Relaxed point defects in SrAgGe2 (Pnma)

Each is one defect in a periodic cell, named by the atoms that it adds and removes. Nearby atoms may have rearranged, and its site needn't be the most stable one. Unless it was free, the lattice is the bulk crystal's, which may come from another functional.

One Ag vacancy (Ag15Ge32Sr16), relaxed in r2SCAN:
63
Lattice="-7.1887 -8.9698 0 7.1887 0 11.4514 14.3773 17.9395 22.9029" pbc="T T T"
Ag -2.562 -3.365 0.734
Sr 1.035 1.121 1.652
Ge -3.832 -5.582 1.818
Ge -0.193 -1.099 3.939
Sr -2.56 -3.362 4.132
Ag -1.023 -5.606 6.494
Sr 2.551 -1.114 7.296
Ge -2.298 -7.849 7.399
Ge -2.285 -3.357 7.374
Ge 0.235 -3.367 7.523
Ge 3.815 1.121 9.668
Ge 1.306 -3.367 9.788
Ge 1.293 1.121 9.798
Sr 6.151 3.359 9.877
Ag 2.553 -1.12 10.692
Ag 4.644 1.121 12.239
Ag 4.627 5.608 12.185
Sr 1.036 -3.346 13.039
Sr 1.037 1.121 13.047
Ge 5.895 -1.147 13.144
Ge 5.895 3.39 13.144
Ge 3.377 -1.115 13.258
Ge 3.377 3.358 13.258
Ge 6.996 3.341 15.39
Ge 6.958 7.851 15.378
Ge 9.453 3.33 15.505
Ge 9.485 7.855 15.521
Sr 4.656 1.121 15.62
Sr 4.628 5.605 15.584
Ag 8.222 5.611 16.398
Ag 8.219 10.091 16.419
Ag 6.191 -1.111 17.929
Ag 6.191 3.353 17.929
Sr 9.739 3.356 18.748
Ge 4.903 5.6 18.826
Sr 9.755 7.858 18.772
Ge 4.926 1.121 18.868
Ge 7.445 1.121 18.93
Ge 7.423 5.61 18.974
Ge 11.011 5.603 21.088
Ge 10.996 10.091 21.113
Ge 8.494 5.61 21.239
Sr 13.346 7.857 21.311
Ge 8.482 10.091 21.266
Sr 13.346 12.325 21.311
Ag 9.741 3.362 22.143
Ag 9.756 7.845 22.168
Ag 11.808 10.091 23.666
Sr 8.224 5.588 24.49
Ge 13.061 7.856 24.569
Ge 13.061 12.326 24.569
Ge 10.545 7.824 24.721
Ge 14.147 12.331 26.83
Ge 16.674 12.327 26.972
Ge 16.641 16.852 26.956
Sr 11.806 10.091 27.051
Ag 15.411 14.571 27.85
Ag 13.354 7.848 29.397
Sr 16.944 12.324 30.224
Ge 14.601 10.091 30.439
Ge 18.199 14.579 32.539
Sr 20.528 16.823 32.78
Ag 16.944 12.337 33.619
